Relaxed structures from a DFT study of AlMe2(OiPr) adsorbed on amorphous Si3N4 with 4.3 NH2 and 4.3 NH per nm²

They can include metastable forms and reference structures, such as a clean host or a free molecule. Learned potentials proposed many of the starting structures, and made any amorphous part.

A slab (AlC5H41N46OSi31), relaxed in r2SCAN+rVV10 with the first 39 atoms held:
125
Lattice="10.7284 0 0 0.5929 10.8538 0 0 0 33" pbc="T T F"
H 2.188 4.547 5
H 5.754 2.33 5.18
H 10.494 4.261 5.169
H 3.997 7.335 5.398
H 6.981 8.052 5.417
H 3.483 2.948 5.589
H 6.258 10.457 5.727
H 5.228 4.859 5.786
Si 1.007 4.577 5.898
H 1.956 8.568 6.009
H 10.335 1.802 6.179
N 3.734 6.919 6.282
Si 5.192 1.868 6.478
N 3.711 2.662 6.536
N 8.811 6.255 6.483
H 2.967 10.382 6.474
N 5.474 0.144 6.553
H 8.732 0.884 6.606
H 11.187 8.916 6.608
N 0.959 6.191 6.706
Si 7.428 7.49 6.714
N 8.138 0.096 6.828
Si 4.791 5.75 6.882
Si 2.231 7.385 6.867
N 10.335 8.554 7.019
N 1.193 3.546 7.276
Si 10.277 6.88 7.401
N 3.258 10.443 7.433
Si 10.619 2.415 7.501
N 6.178 6.616 7.522
Si 6.697 0.455 7.707
N 6.376 2.136 7.84
Si 2.889 3.427 7.774
Si 9.291 9.658 7.783
Si 8.696 4.95 7.914
N 7.897 8.588 7.904
N 9.094 3.269 7.985
N 3.942 4.813 8.137
N 2.371 7.853 8.543
Si 2.264 0.793 8.615
N 0.544 1.143 8.563
Si 3.489 9.263 8.632
Si 7.493 3.03 8.843
N 9.803 5.96 8.791
N 7.276 4.745 8.895
N 3.088 2.256 8.986
N 4.98 8.625 9
Si 6.638 8.921 9.042
Si 6.426 6.206 9.22
N 7.103 10.534 9.34
N 9.645 10.536 9.307
Si 3.931 5.094 9.82
N 3.427 10.559 9.809
Si 10.527 0.269 9.895
Si 1.965 7.079 10.099
N 7.025 7.6 10.115
N 5.011 6.286 10.241
N 2.308 5.349 10.29
N 7.779 2.463 10.465
Si 10.023 5.753 10.457
Si 8.426 10.351 10.505
Si 3.667 2.441 10.607
N 4.643 3.788 10.588
Si 4.708 7.946 10.623
N 0.967 9.676 10.595
N 0.387 7.046 10.77
N 10.513 4.118 10.855
N 3.032 7.996 11.139
N 4.737 1.263 11.234
N 10.479 1.353 11.27
Si 9.408 2.754 11.296
Si 1.454 4.226 11.323
N 8.972 8.872 11.343
Si 4.37 10.707 11.274
Si 10.639 8.581 11.415
N 2.218 2.699 11.533
H 5.094 4.009 11.47
N 8.719 6.037 11.526
Si 6.435 1.778 11.563
Si 7.922 7.534 11.559
N 5.242 9.278 11.605
Si 2.141 9.373 11.834
N 7.371 0.387 11.896
Si 1.269 1.414 12.225
H 8.589 5.343 12.255
N 2.924 10.84 12.31
H 5.828 9.147 12.426
H 7.868 10.679 12.73
H 1.38 5.989 12.842
N 6.162 2.844 12.862
N 8.989 3.177 12.926
H 4.849 5.733 12.897
N 0.856 8.82 12.867
N 1.513 4.983 12.976
H 6.793 3.58 13.135
N 7.101 7.755 13.058
H 5.264 2.874 13.341
H 8.362 2.517 13.375
H 6.383 7.103 13.357
H 9.847 3.145 13.478
H 0.687 4.674 13.491
H 0.94 8.203 13.662
N 0.836 1.971 13.798
H 4.121 7.073 13.785
H 7.709 7.965 13.838
C 4.412 6.02 13.859
H 1.684 2.231 14.304
H 0.285 1.329 14.355
Al 2.945 4.821 14.397
O 3.501 3.145 14.456
H 5.197 5.941 14.621
H 5.048 0.958 14.709
H 3.333 0.539 14.789
C 4.152 1.009 15.335
C 3.832 2.461 15.659
H 5.879 3.138 15.726
H 1.426 6.324 15.874
C 1.871 5.326 15.975
H 4.339 0.441 16.25
H 1.038 4.633 16.151
H 2.961 2.484 16.336
C 4.997 3.138 16.372
H 4.755 4.172 16.627
H 2.447 5.35 16.905
H 5.247 2.612 17.296

A slab (AlC5H41N46OSi31), relaxed in r2SCAN+rVV10 with the first 39 atoms held:
125
Lattice="10.7284 0 0 0.5929 10.8538 0 0 0 33" pbc="T T F"
H 2.188 4.547 5
H 5.754 2.33 5.18
H 10.494 4.261 5.169
H 3.997 7.335 5.398
H 6.981 8.052 5.417
H 3.483 2.948 5.589
H 6.258 10.457 5.727
H 5.228 4.859 5.786
Si 1.007 4.577 5.898
H 1.956 8.568 6.009
H 10.335 1.802 6.179
N 3.734 6.919 6.282
Si 5.192 1.868 6.478
N 3.711 2.662 6.536
N 8.811 6.255 6.483
H 2.967 10.382 6.474
N 5.474 0.144 6.553
H 8.732 0.884 6.606
H 11.187 8.916 6.608
N 0.959 6.191 6.706
Si 7.428 7.49 6.714
N 8.138 0.096 6.828
Si 4.791 5.75 6.882
Si 2.231 7.385 6.867
N 10.335 8.554 7.019
N 1.193 3.546 7.276
Si 10.277 6.88 7.401
N 3.258 10.443 7.433
Si 10.619 2.415 7.501
N 6.178 6.616 7.522
Si 6.697 0.455 7.707
N 6.376 2.136 7.84
Si 2.889 3.427 7.774
Si 9.291 9.658 7.783
Si 8.696 4.95 7.914
N 7.897 8.588 7.904
N 9.094 3.269 7.985
N 3.942 4.813 8.137
N 2.371 7.853 8.543
Si 2.264 0.794 8.616
N 0.545 1.143 8.561
Si 3.489 9.263 8.632
Si 7.493 3.031 8.842
N 9.803 5.961 8.791
N 7.276 4.745 8.895
N 3.085 2.259 8.989
N 4.981 8.625 9
Si 6.638 8.922 9.042
Si 6.426 6.207 9.22
N 7.103 10.534 9.34
N 9.646 10.538 9.307
Si 3.931 5.095 9.819
N 3.429 10.56 9.808
Si 10.529 0.27 9.895
Si 1.967 7.08 10.101
N 7.025 7.6 10.116
N 5.011 6.286 10.241
N 2.31 5.35 10.294
N 7.778 2.463 10.463
Si 10.023 5.752 10.456
Si 8.428 10.352 10.504
Si 3.664 2.443 10.609
N 4.647 3.787 10.584
Si 4.709 7.947 10.624
N 0.97 9.676 10.594
N 0.387 7.046 10.77
N 10.514 4.117 10.85
N 3.034 7.997 11.141
N 4.736 1.265 11.239
N 10.482 1.354 11.268
Si 9.41 2.754 11.294
Si 1.453 4.229 11.328
N 8.975 8.873 11.339
Si 4.368 10.707 11.274
Si 10.641 8.583 11.413
N 2.223 2.705 11.547
H 5.097 4.017 11.462
N 8.719 6.037 11.524
Si 6.436 1.777 11.556
Si 7.925 7.535 11.558
N 5.244 9.279 11.605
Si 2.142 9.375 11.836
N 7.372 0.388 11.896
Si 1.269 1.417 12.235
H 8.592 5.343 12.255
N 2.925 10.842 12.312
H 5.833 9.149 12.423
H 7.868 10.681 12.73
H 1.271 5.992 12.829
N 6.164 2.844 12.861
N 8.985 3.176 12.922
H 4.868 5.681 12.871
N 0.855 8.822 12.867
N 1.479 5 12.975
H 6.791 3.581 13.139
N 7.112 7.762 13.06
H 5.26 2.885 13.313
H 8.358 2.513 13.367
H 6.406 7.102 13.369
H 9.844 3.13 13.473
H 0.673 4.64 13.491
H 0.94 8.207 13.663
N 0.819 1.972 13.798
C 4.47 5.99 13.842
H 4.271 7.065 13.791
H 7.726 7.985 13.833
H 4.547 1.007 14.339
H 1.646 2.281 14.323
H 0.271 1.328 14.354
Al 2.882 4.979 14.421
O 3.256 3.274 14.639
H 5.258 5.834 14.591
C 4.153 1.171 15.344
H 3.169 0.697 15.393
H 1.346 6.767 15.519
C 4.04 2.658 15.646
H 5.055 3.092 15.63
C 1.822 5.836 15.854
H 4.812 0.678 16.063
H 1.016 5.194 16.229
H 2.424 6.113 16.725
C 3.447 2.889 17.03
H 2.43 2.49 17.067
H 3.401 3.952 17.27
H 4.042 2.389 17.797

A slab (AlC5H41N46OSi31), relaxed in r2SCAN+rVV10 with the first 39 atoms held:
125
Lattice="10.7284 0 0 0.5929 10.8538 0 0 0 33" pbc="T T F"
H 2.188 4.547 5
H 5.754 2.33 5.18
H 10.494 4.261 5.169
H 3.997 7.335 5.398
H 6.981 8.052 5.417
H 3.483 2.948 5.589
H 6.258 10.457 5.727
H 5.228 4.859 5.786
Si 1.007 4.577 5.898
H 1.956 8.568 6.009
H 10.335 1.802 6.179
N 3.734 6.919 6.282
Si 5.192 1.868 6.478
N 3.711 2.662 6.536
N 8.811 6.255 6.483
H 2.967 10.382 6.474
N 5.474 0.144 6.553
H 8.732 0.884 6.606
H 11.187 8.916 6.608
N 0.959 6.191 6.706
Si 7.428 7.49 6.714
N 8.138 0.096 6.828
Si 4.791 5.75 6.882
Si 2.231 7.385 6.867
N 10.335 8.554 7.019
N 1.193 3.546 7.276
Si 10.277 6.88 7.401
N 3.258 10.443 7.433
Si 10.619 2.415 7.501
N 6.178 6.616 7.522
Si 6.697 0.455 7.707
N 6.376 2.136 7.84
Si 2.889 3.427 7.774
Si 9.291 9.658 7.783
Si 8.696 4.95 7.914
N 7.897 8.588 7.904
N 9.094 3.269 7.985
N 3.942 4.813 8.137
N 2.371 7.853 8.543
Si 2.264 0.794 8.616
N 0.545 1.143 8.561
Si 3.489 9.263 8.632
Si 7.493 3.031 8.841
N 9.803 5.961 8.791
N 7.276 4.745 8.895
N 3.084 2.259 8.99
N 4.981 8.625 9
Si 6.638 8.922 9.042
Si 6.426 6.207 9.22
N 7.103 10.534 9.34
N 9.646 10.538 9.306
Si 3.931 5.095 9.819
N 3.429 10.56 9.808
Si 10.529 0.27 9.895
Si 1.967 7.08 10.101
N 7.024 7.6 10.116
N 5.011 6.286 10.241
N 2.31 5.35 10.294
N 7.778 2.462 10.463
Si 10.023 5.752 10.455
Si 8.428 10.352 10.504
Si 3.664 2.444 10.61
N 4.647 3.787 10.584
Si 4.709 7.947 10.624
N 0.97 9.676 10.594
N 10.514 4.117 10.85
N 0.387 7.046 10.77
N 3.034 7.998 11.14
N 4.736 1.265 11.239
N 10.482 1.354 11.267
Si 9.41 2.754 11.293
Si 1.453 4.23 11.328
N 8.975 8.873 11.339
Si 4.368 10.707 11.275
Si 10.641 8.583 11.413
N 2.223 2.706 11.548
H 5.096 4.017 11.463
N 8.719 6.037 11.524
Si 6.436 1.777 11.556
Si 7.925 7.535 11.558
N 5.243 9.279 11.605
Si 2.142 9.376 11.836
N 7.372 0.388 11.896
Si 1.269 1.417 12.236
H 8.592 5.344 12.255
N 2.925 10.843 12.312
H 5.834 9.149 12.422
H 7.868 10.681 12.73
H 1.258 5.992 12.829
N 6.165 2.844 12.861
N 8.984 3.175 12.921
H 4.873 5.675 12.867
N 0.855 8.822 12.866
N 1.475 5.002 12.975
H 6.791 3.581 13.139
N 7.113 7.763 13.06
H 5.261 2.883 13.314
H 8.358 2.511 13.366
H 6.407 7.102 13.369
H 9.843 3.13 13.473
H 0.673 4.635 13.491
H 0.94 8.208 13.663
N 0.816 1.973 13.798
C 4.474 5.987 13.837
H 4.28 7.064 13.784
H 7.727 7.985 13.832
H 4.511 1.014 14.343
H 1.64 2.286 14.324
H 0.267 1.329 14.353
Al 2.878 4.992 14.419
H 5.26 5.83 14.589
O 3.234 3.285 14.651
H 3.148 0.71 15.417
C 4.132 1.182 15.353
H 1.37 6.812 15.504
H 5.042 3.101 15.627
C 4.026 2.67 15.652
C 1.828 5.874 15.844
H 4.8 0.689 16.064
H 1.01 5.25 16.223
H 2.435 6.146 16.714
C 3.446 2.907 17.041
H 2.429 2.509 17.09
H 3.405 3.971 17.276
H 4.048 2.409 17.804

A slab (AlC5H41N46OSi31), relaxed in r2SCAN+rVV10 with the first 39 atoms held:
125
Lattice="10.7284 0 0 0.5929 10.8538 0 0 0 33" pbc="T T F"
H 2.188 4.547 5
H 5.754 2.33 5.18
H 10.494 4.261 5.169
H 3.997 7.335 5.398
H 6.981 8.052 5.417
H 3.483 2.948 5.589
H 6.258 10.457 5.727
H 5.228 4.859 5.786
Si 1.007 4.577 5.898
H 1.956 8.568 6.009
H 10.335 1.802 6.179
N 3.734 6.919 6.282
Si 5.192 1.868 6.478
N 3.711 2.662 6.536
N 8.811 6.255 6.483
H 2.967 10.382 6.474
N 5.474 0.144 6.553
H 8.732 0.884 6.606
H 11.187 8.916 6.608
N 0.959 6.191 6.706
Si 7.428 7.49 6.714
N 8.138 0.096 6.828
Si 4.791 5.75 6.882
Si 2.231 7.385 6.867
N 10.335 8.554 7.019
N 1.193 3.546 7.276
Si 10.277 6.88 7.401
N 3.258 10.443 7.433
Si 10.619 2.415 7.501
N 6.178 6.616 7.522
Si 6.697 0.455 7.707
N 6.376 2.136 7.84
Si 2.889 3.427 7.774
Si 9.291 9.658 7.783
Si 8.696 4.95 7.914
N 7.897 8.588 7.904
N 9.094 3.269 7.985
N 3.942 4.813 8.137
N 2.371 7.853 8.543
Si 2.259 0.803 8.61
N 0.544 1.135 8.573
Si 3.468 9.268 8.646
Si 7.494 3.032 8.826
N 9.797 5.965 8.78
N 7.274 4.741 8.889
N 3.083 2.262 8.992
N 4.97 8.645 9.013
Si 6.637 8.917 9.043
Si 6.424 6.199 9.215
N 7.123 10.533 9.338
N 9.697 10.482 9.319
Si 3.912 5.096 9.822
N 3.395 10.581 9.832
Si 10.576 0.218 9.931
Si 1.952 7.075 10.099
N 7.032 7.587 10.099
N 5.011 6.28 10.237
N 2.283 5.342 10.264
N 7.781 2.454 10.439
Si 10.027 5.751 10.436
Si 8.448 10.341 10.494
Si 3.659 2.448 10.611
N 4.63 3.794 10.596
Si 4.685 7.931 10.618
N 11.097 7.064 10.745
N 10.509 4.107 10.781
N 1.045 9.694 10.751
N 3.027 7.949 11.149
N 4.739 1.262 11.229
Si 9.418 2.777 11.244
Si 4.383 10.697 11.24
N 10.473 1.361 11.261
N 8.959 8.873 11.332
Si 1.437 4.256 11.36
Si 10.636 8.595 11.416
Si 6.454 1.771 11.527
H 5.086 4.012 11.477
N 8.717 6.021 11.502
Si 7.936 7.523 11.534
N 2.224 2.701 11.569
N 5.256 9.272 11.577
N 7.407 0.398 11.881
Si 2.196 9.2 12.131
Si 1.233 1.439 12.208
H 8.576 5.322 12.223
N 2.371 0.004 12.432
H 5.739 9.105 12.454
H 7.917 10.691 12.715
N 6.182 2.88 12.803
N 8.985 3.221 12.874
N 0.706 8.764 12.939
N 1.44 4.935 12.955
H 0.809 5.719 13.072
N 7.146 7.715 13.06
H 6.923 3.459 13.167
H 4.677 6.546 13.27
H 8.558 2.458 13.39
H 5.43 2.705 13.45
H 9.835 3.458 13.376
H 6.688 6.921 13.479
H 1.247 4.247 13.673
H 2.356 6.907 13.666
H 0.667 8.124 13.716
O 3.195 8.76 13.7
H 6.168 10.806 13.746
N 0.732 1.924 13.786
H 7.711 8.182 13.756
H 10.701 1.373 14.167
C 4.343 6.695 14.297
C 3.04 7.46 14.306
Al 3.594 10.427 14.282
H 1.46 1.953 14.487
C 5.505 10.771 14.61
H 4.184 5.711 14.744
H 5.11 7.226 14.867
H 5.051 0.856 15.157
H 5.885 9.982 15.272
C 2.466 7.571 15.706
H 1.566 8.186 15.73
H 1.493 10.726 15.85
C 1.975 0.066 15.896
H 2.218 6.573 16.074
H 2.11 1.106 16.214
H 3.19 8.011 16.396
H 2.961 10.322 16.726

A slab (H28N46Si31), relaxed in r2SCAN+rVV10 with the first 39 atoms held:
105
Lattice="10.7284 0 0 0.5929 10.8538 0 0 0 26" pbc="T T F"
H 2.188 4.547 5
H 5.754 2.33 5.18
H 10.494 4.261 5.169
H 3.997 7.335 5.398
H 6.981 8.052 5.417
H 3.483 2.948 5.589
H 6.258 10.457 5.727
H 5.228 4.859 5.786
Si 1.007 4.577 5.898
H 1.956 8.568 6.009
H 10.335 1.802 6.179
N 3.734 6.919 6.282
Si 5.192 1.868 6.478
N 3.711 2.662 6.536
N 8.811 6.255 6.483
H 2.967 10.382 6.474
N 5.474 0.144 6.553
H 8.732 0.884 6.606
H 11.187 8.916 6.608
N 0.959 6.191 6.706
Si 7.428 7.49 6.714
N 8.138 0.096 6.828
Si 4.791 5.75 6.882
Si 2.231 7.385 6.867
N 10.335 8.554 7.019
N 1.193 3.546 7.276
Si 10.277 6.88 7.401
N 3.258 10.443 7.433
Si 10.619 2.415 7.501
N 6.178 6.616 7.522
Si 6.697 0.455 7.707
N 6.376 2.136 7.84
Si 2.889 3.427 7.774
Si 9.291 9.658 7.783
Si 8.696 4.95 7.914
N 7.897 8.588 7.904
N 9.094 3.269 7.985
N 3.942 4.813 8.137
N 2.371 7.853 8.543
Si 2.26 0.795 8.617
N 0.538 1.136 8.561
Si 3.486 9.261 8.628
Si 7.497 3.029 8.837
N 9.8 5.962 8.785
N 7.273 4.739 8.889
N 3.072 2.263 9.001
N 4.979 8.624 8.999
Si 6.639 8.917 9.039
Si 6.425 6.198 9.215
N 7.101 10.531 9.344
N 9.645 10.518 9.316
Si 3.917 5.096 9.823
N 3.428 10.558 9.807
Si 10.524 0.268 9.898
Si 1.961 7.069 10.098
N 7.037 7.588 10.096
N 5.013 6.282 10.248
N 2.292 5.347 10.271
Si 10.039 5.742 10.446
N 7.79 2.459 10.457
Si 8.424 10.338 10.511
Si 3.647 2.448 10.628
N 4.625 3.792 10.602
Si 4.701 7.942 10.614
N 0.966 9.684 10.614
N 10.532 4.11 10.811
N 11.107 7.057 10.75
N 3.034 7.987 11.147
N 4.74 1.27 11.244
N 10.478 1.355 11.269
Si 9.439 2.778 11.273
Si 4.38 10.704 11.261
Si 1.456 4.262 11.395
Si 10.636 8.575 11.421
N 8.958 8.863 11.375
Si 6.452 1.777 11.538
H 5.095 4.014 11.475
N 8.721 6.016 11.501
Si 7.922 7.505 11.538
N 2.218 2.695 11.595
N 5.265 9.275 11.584
Si 2.144 9.364 11.842
N 7.385 0.391 11.9
Si 1.264 1.389 12.233
H 8.612 5.338 12.246
N 2.948 10.826 12.316
H 5.761 9.113 12.454
H 7.842 10.668 12.717
N 6.205 2.885 12.819
N 9.033 3.224 12.907
N 0.859 8.804 12.876
N 1.459 4.99 12.96
H 1.742 5.956 13.032
N 7.039 7.628 13.034
H 6.966 3.443 13.178
H 6.417 6.859 13.252
H 9.866 3.563 13.382
H 8.661 2.461 13.461
H 5.436 2.753 13.454
H 0.951 8.114 13.607
H 1.799 4.439 13.731
N 0.776 1.772 13.847
H 7.633 7.792 13.838
H 10.672 1.278 14.141
H 1.503 1.575 14.524
